Relaxed structures from a DFT study of a Si dangling bond (backed by three O) near the interface of SiO2 on Si(001) under 1.5% biaxial compression

They can include metastable forms and reference structures, such as a clean host or a free molecule. Learned potentials proposed many of the starting structures, and made any amorphous part.

A periodic cell (H11O138Si266, charge +1), relaxed in HSE06:
415
Lattice="10.7253 10.7253 0 -10.7253 10.7253 0 0.5164 0.1638 30.357" pbc="T T T"
O 2.767 8.074 0.136
O -7.939 8.055 0.16
O -2.528 2.665 0.251
O -2.525 13.377 0.252
Si 1.632 6.979 0.608
Si -6.829 9.169 0.638
Si 3.895 9.175 0.633
Si -6.359 14.758 0.624
Si 4.37 14.758 0.623
Si 1.641 17.697 0.621
Si 1.276 1.278 0.724
Si -1.424 3.726 0.848
Si -3.393 7.241 0.814
Si -1.721 8.944 0.815
Si 1.297 12.038 0.757
Si -3.578 12.239 0.797
Si 7.155 12.242 0.802
Si -1.423 14.451 0.836
Si -3.385 17.975 0.805
Si -1.714 19.682 0.787
Si 2.788 5.31 1.853
Si 2.794 16.031 1.864
Si -2.52 5.425 2.025
Si -5.232 8.079 1.993
Si 0.104 8.067 2.014
Si 5.495 8.08 1.983
Si -7.927 10.757 1.987
Si 2.806 10.759 1.996
Si -2.518 16.153 2.014
Si 0.104 18.798 2.003
Si -5.129 13.437 2.084
Si 5.6 13.44 2.085
Si 0.049 2.574 2.204
Si -2.542 10.675 2.158
Si 8.192 10.672 2.152
Si 0.04 13.313 2.22
Si -6.568 6.642 3.302
Si 4.154 6.648 3.292
Si 1.479 4.02 3.354
Si -3.845 4.088 3.449
Si -1.147 6.679 3.434
Si -9.277 9.422 3.379
Si 1.451 9.422 3.383
Si -6.56 12.082 3.369
Si 4.173 12.087 3.375
Si 1.483 14.749 3.365
Si -3.841 14.815 3.439
Si -1.144 17.409 3.424
Si -3.987 9.411 3.467
Si 6.738 9.416 3.46
Si -1.232 11.972 3.577
Si 9.497 11.973 3.572
Si -7.91 8.022 4.686
Si 2.817 8.021 4.688
Si -7.906 13.417 4.747
Si -2.564 18.762 4.747
Si -2.554 2.691 4.824
Si 0.177 5.341 4.795
Si -5.248 5.382 4.781
Si -2.563 8.038 4.755
Si -5.276 10.765 4.827
Si 5.452 10.763 4.828
Si -2.559 13.419 4.824
Si 2.819 13.416 4.753
Si -5.249 16.107 4.77
Si 0.173 16.072 4.795
Si -10.566 10.675 4.871
Si 0.157 10.675 4.872
Si 1.506 6.709 6.133
Si -6.612 9.365 6.127
Si 4.115 9.365 6.128
Si -6.573 14.754 6.14
Si 4.152 14.753 6.146
Si -3.897 17.439 6.146
Si 1.506 17.437 6.133
Si -1.18 4.008 6.167
Si -3.895 6.713 6.153
Si -1.232 9.347 6.18
Si -9.236 12.076 6.159
Si -3.913 12.093 6.184
Si 1.489 12.075 6.162
Si 6.816 12.092 6.184
Si -1.181 14.735 6.165
Si -1.233 20.072 6.175
Si 0.142 2.668 7.548
Si -2.545 5.353 7.51
Si 2.827 5.372 7.527
Si 0.135 8.015 7.518
Si -5.246 8.059 7.518
Si 5.479 8.057 7.516
Si -7.924 10.713 7.523
Si -2.558 10.731 7.532
Si 2.801 10.711 7.524
Si 8.168 10.729 7.532
Si -5.244 13.43 7.539
Si 0.14 13.394 7.547
Si 5.483 13.428 7.541
Si -2.548 16.079 7.507
Si 2.825 16.099 7.528
Si 0.133 18.742 7.516
Si 1.488 4.018 8.894
Si -1.197 6.676 8.886
Si 4.16 6.713 8.915
Si -3.916 9.404 8.897
Si 1.452 9.374 8.894
Si 6.809 9.402 8.896
Si -6.586 12.072 8.876
Si -1.217 12.062 8.921
Si 4.139 12.071 8.876
Si 9.509 12.061 8.921
Si 1.487 14.743 8.894
Si -3.881 14.754 8.904
Si 6.846 14.753 8.905
Si -1.199 17.402 8.883
Si 4.16 17.439 8.915
Si 1.451 20.101 8.892
Si -2.56 8.026 10.219
Si -2.561 18.75 10.218
Si 0.141 5.338 10.262
Si 2.798 8.054 10.282
Si 0.126 10.709 10.281
Si -5.257 10.766 10.262
Si 5.467 10.764 10.261
Si -7.896 13.408 10.272
Si -2.56 13.41 10.301
Si 2.828 13.408 10.271
Si 8.166 13.409 10.301
Si -5.211 16.094 10.279
Si 0.139 16.063 10.261
Si 5.515 16.094 10.279
Si 2.798 18.781 10.281
Si 0.126 21.434 10.282
Si -3.864 6.709 11.643
Si 1.481 6.662 11.641
Si -6.597 9.441 11.633
Si -1.25 9.351 11.605
Si 4.128 9.439 11.634
Si 9.474 9.35 11.604
Si -9.234 12.058 11.628
Si 1.491 12.057 11.627
Si -6.543 14.746 11.65
Si 4.181 14.746 11.648
Si -3.864 17.434 11.643
Si 1.481 17.388 11.639
Si -1.191 4.022 11.658
Si -3.954 12.101 11.671
Si 6.771 12.1 11.669
Si -1.192 14.747 11.658
Si -5.226 8.095 12.941
Si 5.498 8.094 12.943
Si -2.637 10.671 12.947
Si 8.086 10.67 12.944
Si 0.166 2.663 12.994
Si -2.529 5.367 13.038
Si 2.87 5.359 13.03
Si 0.062 7.964 12.954
Si 0.166 13.388 12.993
Si -2.529 16.091 13.039
Si 2.869 16.085 13.028
Si 0.061 18.688 12.953
Si -7.917 10.76 13.063
Si 2.808 10.76 13.063
Si -5.254 13.455 13.122
Si 5.471 13.455 13.119
Si -1.273 12.014 14.217
Si 9.449 12.014 14.213
Si 1.41 20.022 14.249
Si 4.226 6.781 14.348
Si 1.411 9.297 14.252
Si 4.226 17.509 14.346
Si 1.543 3.98 14.375
Si -3.946 9.374 14.406
Si 6.777 9.375 14.405
Si 1.542 14.706 14.373
Si -1.22 6.691 14.461
Si -6.598 12.102 14.518
Si 4.128 12.101 14.516
Si -3.864 14.826 14.474
Si 6.86 14.826 14.471
Si -1.218 17.414 14.46
Si 0.004 10.588 15.545
Si 10.728 10.589 15.539
Si 0.208 5.321 15.721
Si 2.779 8.064 15.658
Si -2.489 13.358 15.678
Si 8.235 13.359 15.675
Si 0.208 16.043 15.724
Si 2.777 18.789 15.655
Si -5.025 5.682 15.807
Si 5.699 5.68 15.812
Si -2.595 8.06 15.812
Si 8.131 8.06 15.805
Si -5.241 10.728 15.835
Si 5.484 10.73 15.835
Si 2.996 2.907 15.922
Si 2.998 13.634 15.915
O 1.065 0.878 16.262
O 1.068 11.594 16.276
Si -0.788 3.615 16.921
Si -0.784 14.334 16.925
Si 4.168 4.549 17.026
Si 1.766 6.478 17.025
Si 4.17 15.276 17.02
Si 1.766 17.203 17.025
Si -6.811 9.498 17.069
Si 3.917 9.498 17.073
Si -1.453 9.606 17.075
Si 9.273 9.606 17.07
Si -3.591 11.862 17.09
Si 7.135 11.864 17.09
Si 0.795 1.992 17.407
O 2.312 2.575 17.435
Si 0.805 12.716 17.414
O 2.32 13.302 17.431
Si -3.923 7.027 17.457
Si 6.807 7.028 17.453
O 2.976 5.532 17.575
O -2.507 10.746 17.604
O 8.217 10.744 17.599
O 2.978 16.257 17.571
H -7.729 10.438 17.763
H 2.999 10.436 17.77
H -1.197 4.008 18.276
O -5.792 14.69 18.335
H -1.192 14.725 18.282
O 4.941 14.692 18.323
O 1.095 7.13 18.354
O -0.881 8.875 18.427
O -4.102 12.67 18.41
O 6.631 12.673 18.411
O 1.096 17.856 18.352
O -0.884 19.593 18.416
Si -5.473 8.407 18.596
Si 5.265 8.412 18.595
O 0.243 1.221 18.718
O 0.27 11.955 18.739
O -3.262 4.371 19.14
Si -0.232 7.569 19.133
Si -4.522 14.069 19.089
Si 6.206 14.072 19.088
O -3.264 15.092 19.132
O -1.271 17.04 19.142
Si -0.235 18.29 19.13
O -1.272 6.325 19.16
Si -2.847 5.934 19.335
Si -2.845 16.655 19.326
O -4.869 9.68 19.464
O 5.861 9.69 19.464
O -6.087 7.393 19.745
O 4.666 7.394 19.752
Si -0.026 1.242 20.303
Si -0.014 11.979 20.319
O 0.217 8 20.63
O -4.99 13.806 20.598
O 5.726 13.812 20.592
O 0.195 18.716 20.627
O -1.59 11.896 20.72
O 9.128 11.915 20.724
O 0.6 2.61 20.849
O -3.11 6.259 20.923
Si -5.216 10.25 20.942
Si 5.505 10.271 20.935
O -10.053 10.634 20.906
O 0.694 10.65 20.934
O 0.586 13.347 20.885
O -3.108 16.978 20.913
O -6.214 11.513 20.984
O 4.492 11.524 20.965
O 3.167 2.985 21.284
O 3.154 13.731 21.268
Si -6.28 7.534 21.351
Si 4.476 7.546 21.354
Si -6.112 13.052 21.465
Si 4.596 13.064 21.452
Si 0.052 9.307 21.553
O -3.848 10.741 21.62
O 6.864 10.775 21.62
Si 0.034 20.022 21.556
O 1.452 4.91 21.733
O 2.96 7.143 21.737
O 2.931 17.874 21.738
Si 1.675 3.292 21.817
O -5.93 9.058 21.77
O 4.792 9.077 21.768
O -1.532 9.522 21.798
O 9.168 9.525 21.772
Si -2.287 10.953 21.843
Si 8.432 10.961 21.841
Si 1.673 14.041 21.837
O 1.424 15.65 21.763
O -5.312 6.556 22.189
O 5.443 6.587 22.213
Si -3.807 6.019 22.365
Si -3.777 16.756 22.37
Si 2.267 5.983 22.604
Si 2.225 16.741 22.637
O -3.812 4.469 22.839
O -3.804 15.205 22.847
O 0.771 9.075 22.986
O -5.599 13.212 22.997
O 5.108 13.207 22.985
O 0.751 19.815 22.974
O 1.393 2.699 23.29
O -2.084 11.582 23.311
O 8.642 11.577 23.315
O 1.432 13.425 23.31
O 3.397 5.158 23.406
O 3.365 15.903 23.418
O -3.098 6.862 23.564
O -3.044 17.59 23.553
O 1.33 6.634 23.755
Si -4.587 14.172 23.819
Si 6.118 14.166 23.811
O 1.292 17.4 23.769
H 1.857 3.049 24.053
Si 0.616 8.003 24.15
H 1.876 13.815 24.066
Si 0.656 18.81 24.222
O -0.874 7.728 24.586
O -0.865 18.538 24.624
Si -2.744 11.872 24.744
Si 7.982 11.878 24.745
O -3.583 13.245 24.666
O 7.125 13.237 24.655
Si 3.861 5.009 24.929
Si -2.309 7.102 24.944
O -5.425 15.034 24.912
O 5.284 15.027 24.898
Si 3.85 15.75 24.936
Si -2.265 17.852 24.942
O -3.689 10.63 25.206
O 7.034 10.633 25.209
O 1.35 8.648 25.489
O 1.411 19.46 25.466
O 2.717 4.098 25.619
O 3.949 6.469 25.632
O 2.72 14.801 25.613
O -2.106 5.708 25.749
O -2.075 16.45 25.743
O 3.961 17.18 25.654
O -1.525 12.074 25.786
O 9.185 12.095 25.797
O -2.971 8.189 25.937
O 7.689 8.157 25.928
O -5.46 8.739 26.061
O 5.227 8.785 26.094
Si -3.994 9.408 26.225
Si 6.738 9.419 26.231
H -7.864 10.578 26.377
O 0.739 2.612 26.477
O 0.76 13.301 26.48
Si 4.471 7.514 26.729
Si -6.323 7.547 26.757
Si -8.627 9.389 26.766
Si -0.758 2.173 26.944
Si 2.016 3.474 26.933
Si -0.752 12.905 26.916
Si 2.028 14.191 26.931
Si 1.796 8.89 26.951
Si -1.89 5.132 27.247
O -1.539 14.277 27.231
Si -1.866 15.865 27.235
O -1.548 3.553 27.265
O 3.114 8.206 27.414
O -7.632 8.251 27.382
O -3.855 9.991 27.735
O 6.871 9.988 27.743
O -7.644 13.246 27.666
O 3.091 13.226 27.664
O -5.503 14.807 27.727
O 5.222 14.815 27.727
O 0.974 20.531 27.846
O 1.637 4.697 27.914
O -0.652 5.964 27.929
O 5.284 6.741 27.871
O -5.464 6.759 27.884
O 0.997 9.843 27.864
O 1.638 15.395 27.918
O 5.36 12.121 28.042
O -0.65 16.675 27.951
O -3.23 5.369 28.098
O -5.374 12.12 28.053
O -3.218 16.074 28.082
O -0.63 11.897 28.191
O 10.105 11.903 28.21
Si -6.198 13.47 28.34
Si 4.538 13.474 28.335
Si -4.778 16.084 28.424
Si 5.923 16.112 28.423
Si -4.625 10.906 28.826
Si 6.103 10.912 28.829
Si 0.571 5.444 28.868
Si 10.803 10.612 28.912
Si 0.584 16.161 28.871
Si 0.044 10.67 28.972
O 1.358 6.671 29.576
O -0.966 9.583 29.577
O 9.726 9.594 29.566
O -5.688 9.998 29.634
O 5.022 10 29.617
O 1.368 17.34 29.631
H -3.136 7.174 29.734
H -3.145 17.896 29.73
O -3.582 11.584 29.843
O -0.014 4.42 29.944
O 7.128 11.587 29.857
O -6.341 13.763 29.921
O 4.4 13.755 29.92
O -0.013 15.105 29.924
O -5.013 15.991 30.025
O 5.705 15.997 30.029
H 2.329 2.425 30.14
O -9.771 11.092 30.174
O 0.985 11.136 30.163
H 2.352 13.187 30.179

A periodic cell (H11O138Si266, net moment 1 μB), relaxed in HSE06:
415
Lattice="10.7253 10.7253 0 -10.7253 10.7253 0 0.5164 0.1638 30.357" pbc="T T T"
O -7.941 8.055 0.164
O 2.777 8.053 0.173
O -2.527 2.658 0.261
O -2.53 13.389 0.256
Si 1.636 6.969 0.644
Si -6.827 9.168 0.637
Si 3.893 9.169 0.64
Si -6.36 14.768 0.618
Si 4.359 14.755 0.624
Si 1.636 17.697 0.618
Si 1.276 1.275 0.732
Si 1.276 12.011 0.732
Si -1.41 3.713 0.844
Si -3.38 7.243 0.798
Si -1.705 8.952 0.772
Si -3.577 12.241 0.79
Si 7.15 12.237 0.796
Si -1.418 14.45 0.835
Si -3.388 17.972 0.81
Si -1.718 19.68 0.791
Si 2.795 5.304 1.875
Si 2.791 16.034 1.866
Si -2.509 5.424 2.011
Si -5.222 8.075 1.982
Si 0.1 8.077 2.015
Si 5.495 8.078 1.991
Si -7.925 10.753 1.99
Si 2.799 10.759 1.99
Si -2.514 16.151 2.015
Si 0.102 18.798 2.005
Si -2.532 10.669 2.137
Si -5.128 13.442 2.077
Si 5.598 13.438 2.082
Si 0.052 2.568 2.217
Si 8.187 10.671 2.154
Si 0.048 13.307 2.21
Si -6.564 6.644 3.296
Si 4.16 6.644 3.305
Si 1.481 4.015 3.366
Si -3.838 4.089 3.437
Si -1.146 6.682 3.429
Si -9.276 9.419 3.381
Si 1.45 9.426 3.384
Si -6.556 12.085 3.365
Si 4.169 12.084 3.37
Si 1.48 14.747 3.362
Si -3.84 14.813 3.439
Si -1.144 17.408 3.427
Si -3.979 9.413 3.455
Si 6.739 9.413 3.465
Si -1.23 11.97 3.565
Si 9.495 11.967 3.576
Si -7.906 8.02 4.685
Si 2.817 8.022 4.689
Si -2.555 2.692 4.821
Si 0.175 5.343 4.795
Si -5.243 5.38 4.773
Si -2.563 8.037 4.75
Si -5.271 10.763 4.818
Si 5.45 10.764 4.826
Si -7.903 13.413 4.753
Si -2.555 13.415 4.818
Si 2.82 13.416 4.75
Si -5.243 16.104 4.777
Si 0.174 16.07 4.795
Si -2.562 18.761 4.751
Si 0.157 10.678 4.871
Si 0.16 21.397 4.874
Si -3.895 6.713 6.149
Si 1.507 6.709 6.133
Si -6.608 9.366 6.123
Si 4.114 9.366 6.129
Si -6.57 14.752 6.143
Si 4.155 14.753 6.141
Si 1.508 17.435 6.132
Si -1.18 4.009 6.165
Si -1.231 9.347 6.176
Si -9.235 12.073 6.162
Si -3.91 12.091 6.18
Si 1.489 12.076 6.161
Si 6.815 12.093 6.182
Si -1.181 14.733 6.163
Si -3.893 17.438 6.151
Si -1.231 20.07 6.179
Si 0.143 2.668 7.546
Si -2.545 5.353 7.508
Si 2.828 5.372 7.527
Si 0.135 8.016 7.517
Si -5.245 8.058 7.515
Si 5.48 8.057 7.517
Si -7.921 10.71 7.522
Si -2.557 10.73 7.53
Si 2.801 10.712 7.524
Si 8.168 10.73 7.531
Si -5.241 13.427 7.539
Si 0.141 13.395 7.547
Si 5.483 13.429 7.539
Si -2.544 16.077 7.509
Si 2.829 16.098 7.526
Si 0.137 18.74 7.518
Si 1.489 4.018 8.893
Si -1.197 6.676 8.884
Si 4.161 6.713 8.915
Si -3.915 9.403 8.896
Si 1.452 9.374 8.894
Si 6.811 9.403 8.896
Si -6.584 12.07 8.876
Si -1.217 12.061 8.92
Si 4.14 12.071 8.875
Si 9.509 12.061 8.92
Si 1.489 14.743 8.893
Si -3.879 14.752 8.905
Si 6.846 14.753 8.904
Si -1.196 17.4 8.885
Si 4.161 17.439 8.914
Si 1.454 20.099 8.893
Si -2.56 8.025 10.218
Si -2.559 18.75 10.217
Si 0.142 5.338 10.262
Si 2.798 8.054 10.282
Si 0.126 10.709 10.281
Si -5.256 10.764 10.262
Si 5.468 10.765 10.261
Si -7.895 13.408 10.271
Si -2.559 13.408 10.302
Si 2.83 13.408 10.271
Si 8.167 13.409 10.301
Si -5.21 16.093 10.279
Si 0.142 16.063 10.263
Si 5.516 16.095 10.278
Si 2.799 18.779 10.282
Si 0.128 21.434 10.28
Si -3.863 6.709 11.643
Si 1.482 6.662 11.642
Si -6.596 9.439 11.634
Si -1.25 9.351 11.605
Si 4.129 9.44 11.633
Si 9.476 9.351 11.603
Si -9.233 12.057 11.627
Si 1.492 12.057 11.627
Si -6.543 14.745 11.65
Si 4.183 14.746 11.649
Si -3.863 17.434 11.643
Si 1.483 17.388 11.641
Si -1.19 4.022 11.658
Si -3.953 12.1 11.671
Si 6.772 12.101 11.67
Si -1.19 14.747 11.659
Si -5.226 8.094 12.943
Si 5.499 8.094 12.942
Si -2.638 10.669 12.947
Si 8.088 10.669 12.945
Si 0.168 2.663 12.993
Si -2.528 5.367 13.039
Si 2.87 5.359 13.031
Si 0.062 7.964 12.955
Si 0.167 13.388 12.993
Si -2.529 16.092 13.039
Si 2.872 16.084 13.03
Si 0.063 18.69 12.954
Si -7.916 10.76 13.063
Si 2.808 10.76 13.063
Si -5.254 13.455 13.123
Si 5.472 13.456 13.121
Si -1.275 12.015 14.215
Si 9.452 12.014 14.214
Si 4.227 6.782 14.348
Si 1.411 9.298 14.252
Si 4.228 17.507 14.349
Si 1.412 20.023 14.252
Si 1.543 3.981 14.376
Si -3.947 9.374 14.407
Si 6.779 9.374 14.406
Si 1.544 14.705 14.374
Si -1.219 6.691 14.462
Si -6.598 12.101 14.519
Si 4.128 12.102 14.516
Si -3.865 14.827 14.474
Si 6.861 14.827 14.474
Si -1.219 17.417 14.46
Si 0.004 10.589 15.543
Si 10.729 10.589 15.542
Si 0.208 5.32 15.725
Si 2.779 8.064 15.658
Si -2.49 13.359 15.676
Si 8.238 13.358 15.675
Si 0.209 16.045 15.72
Si 2.78 18.789 15.657
Si -5.023 5.683 15.813
Si 5.7 5.683 15.813
Si -2.596 8.059 15.811
Si 8.13 8.058 15.809
Si -5.242 10.727 15.837
Si 5.485 10.73 15.834
Si 2.995 2.907 15.921
Si 2.998 13.633 15.919
O 1.065 0.876 16.269
O 1.066 11.601 16.27
Si -0.785 3.612 16.924
Si -0.785 14.339 16.921
Si 4.169 4.55 17.025
Si 1.765 6.48 17.029
Si 4.171 15.275 17.024
Si 1.766 17.203 17.024
Si -6.808 9.493 17.076
Si 3.918 9.499 17.071
Si -1.453 9.606 17.072
Si 9.273 9.605 17.071
Si -3.591 11.864 17.09
Si 7.136 11.864 17.088
Si 0.798 1.989 17.416
O 2.315 2.575 17.435
Si 0.799 12.718 17.414
O 2.316 13.302 17.433
Si -3.918 7.027 17.462
Si 6.806 7.028 17.46
O 2.975 5.532 17.573
O -2.508 10.746 17.599
O 8.218 10.745 17.598
O 2.977 16.257 17.57
H -7.728 10.435 17.765
H 2.998 10.44 17.76
H -1.2 4.007 18.277
O -5.789 14.69 18.33
H -1.195 14.736 18.275
O 4.94 14.692 18.329
O 1.091 17.854 18.348
O 1.094 7.134 18.354
O -0.882 8.871 18.417
O -4.099 12.673 18.408
O 6.63 12.677 18.406
O -0.883 19.594 18.416
Si -5.465 8.408 18.605
Si 5.261 8.414 18.598
O 0.251 1.222 18.729
O 0.25 11.956 18.729
O -3.261 4.372 19.137
Si -0.233 7.572 19.138
Si -4.521 14.071 19.091
Si 6.207 14.072 19.092
O -3.262 15.094 19.13
O -1.274 17.045 19.149
Si -0.234 18.291 19.133
O -1.269 6.323 19.153
Si -2.842 5.933 19.344
Si -2.846 16.656 19.341
O -4.866 9.69 19.461
O 5.859 9.691 19.461
O 4.656 7.395 19.744
O -6.062 7.393 19.759
Si -0.016 1.244 20.317
Si -0.014 11.984 20.317
O 0.205 8.007 20.629
O -4.991 13.81 20.595
O 5.734 13.806 20.594
O 0.208 18.72 20.624
O -1.588 11.923 20.731
O 9.136 11.91 20.732
O 0.604 2.614 20.858
O -3.101 6.253 20.929
Si -5.214 10.267 20.938
Si 5.51 10.262 20.942
O -10.042 10.635 20.917
O 0.686 10.649 20.915
O 0.607 13.354 20.856
O -3.105 16.969 20.927
O -6.223 11.523 20.965
O 4.504 11.519 20.974
O 3.165 3.002 21.268
O 3.167 13.726 21.277
Si -6.256 7.543 21.367
Si 4.46 7.536 21.351
Si -6.12 13.06 21.46
Si 4.607 13.057 21.464
Si 0.05 9.311 21.565
O -3.849 10.771 21.609
O 6.875 10.762 21.616
Si 0.046 20.021 21.563
O 1.439 4.922 21.735
O 2.944 7.146 21.724
O 2.957 17.871 21.745
Si 1.678 3.311 21.823
O -5.924 9.075 21.769
O 4.802 9.063 21.765
O -1.541 9.538 21.785
O 9.18 9.52 21.774
Si -2.286 10.97 21.849
Si 8.44 10.954 21.85
Si 1.681 14.041 21.83
O 1.447 15.653 21.754
O -5.279 6.586 22.215
O 5.426 6.56 22.189
Si -3.779 6.029 22.388
Si -3.795 16.743 22.379
Si 2.237 6.008 22.618
Si 2.25 16.733 22.641
O -3.808 4.475 22.848
O -3.814 15.191 22.848
O 0.772 9.096 22.979
O -5.611 13.204 22.991
O 5.126 13.205 22.991
O 0.763 19.801 22.978
O 1.415 2.705 23.293
O -2.092 11.592 23.319
O 8.645 11.567 23.322
O 1.41 13.424 23.294
O 3.371 5.172 23.407
O 3.388 15.89 23.417
O -3.047 6.859 23.573
O -3.088 17.583 23.57
O 1.297 6.666 23.743
Si -4.608 14.165 23.825
Si 6.131 14.167 23.822
O 1.321 17.391 23.775
H 1.86 3.076 24.058
H 1.859 13.778 24.065
Si 0.668 8.074 24.211
Si 0.649 18.787 24.219
O -0.851 7.79 24.609
O -0.876 18.487 24.572
O -3.608 13.234 24.673
O 7.143 13.239 24.658
Si -2.754 11.87 24.757
Si 7.981 11.867 24.755
Si 3.842 5.03 24.933
O -5.45 15.03 24.904
O 5.293 15.021 24.91
Si 3.856 15.739 24.944
Si -2.284 17.844 24.948
Si -2.257 7.123 24.958
O -3.697 10.62 25.201
O 7.025 10.632 25.209
O 1.442 8.724 25.464
O 1.361 19.442 25.485
O 2.705 4.09 25.609
O 3.944 6.47 25.637
O 2.722 14.792 25.613
O 3.959 17.175 25.652
O -2.062 5.723 25.761
O -1.549 12.078 25.806
O 9.188 12.076 25.804
O -2.095 16.445 25.755
O -2.983 8.178 25.947
O 7.723 8.182 25.932
O -5.469 8.737 26.064
O 5.236 8.765 26.075
Si -3.997 9.402 26.226
Si 6.718 9.41 26.228
H -7.888 10.567 26.344
O 0.727 2.614 26.483
O 0.73 13.333 26.466
Si 4.393 7.555 26.749
Si -6.334 7.546 26.755
Si -8.647 9.385 26.762
Si -0.768 2.172 26.948
Si 2.001 3.489 26.928
Si -0.761 12.897 26.94
Si 2.01 14.19 26.928
Si 1.532 8.53 27.082
Si -1.887 15.857 27.248
O -1.574 3.541 27.26
Si -1.905 5.125 27.258
O -1.559 14.272 27.253
O 3.091 8.217 27.43
O 3.078 18.976 27.373
O -3.871 9.997 27.733
O 6.86 9.994 27.738
O 3.058 13.226 27.68
O -7.664 13.263 27.678
O -5.516 14.816 27.728
O 5.172 14.816 27.733
O 1.048 9.895 27.827
O 1.614 4.716 27.896
O -5.495 6.761 27.898
O 5.273 6.758 27.856
O 1.633 15.411 27.908
O 0.976 20.541 27.858
O -0.713 5.934 28.019
O -0.667 16.674 27.959
O -3.274 5.352 28.065
O -5.395 12.127 28.054
O 5.344 12.127 28.059
O -3.234 16.078 28.098
O -0.62 11.91 28.218
O 10.099 11.906 28.221
Si -6.212 13.483 28.339
Si 4.504 13.468 28.344
Si -4.804 16.113 28.412
Si 5.891 16.107 28.418
Si -4.637 10.916 28.82
Si 6.092 10.91 28.826
Si 0.564 5.438 28.884
Si 0.095 10.629 28.91
Si 10.797 10.618 28.92
Si 0.577 16.164 28.864
O -0.96 9.571 29.547
O 9.725 9.593 29.572
O -5.696 10.004 29.635
O 5.035 9.998 29.64
O 1.361 17.347 29.629
O 1.348 6.62 29.656
H -3.143 7.156 29.727
H -3.147 17.894 29.736
O -3.599 11.595 29.841
O 0.025 4.36 29.947
O 7.129 11.587 29.85
O -6.348 13.768 29.926
O 4.375 13.753 29.933
O -0.005 15.111 29.931
O -5.035 16.008 30.02
O 5.693 15.991 30.029
H 2.326 13.155 30.145
H 2.334 2.42 30.151
O -9.782 11.094 30.189
O 0.939 11.102 30.197
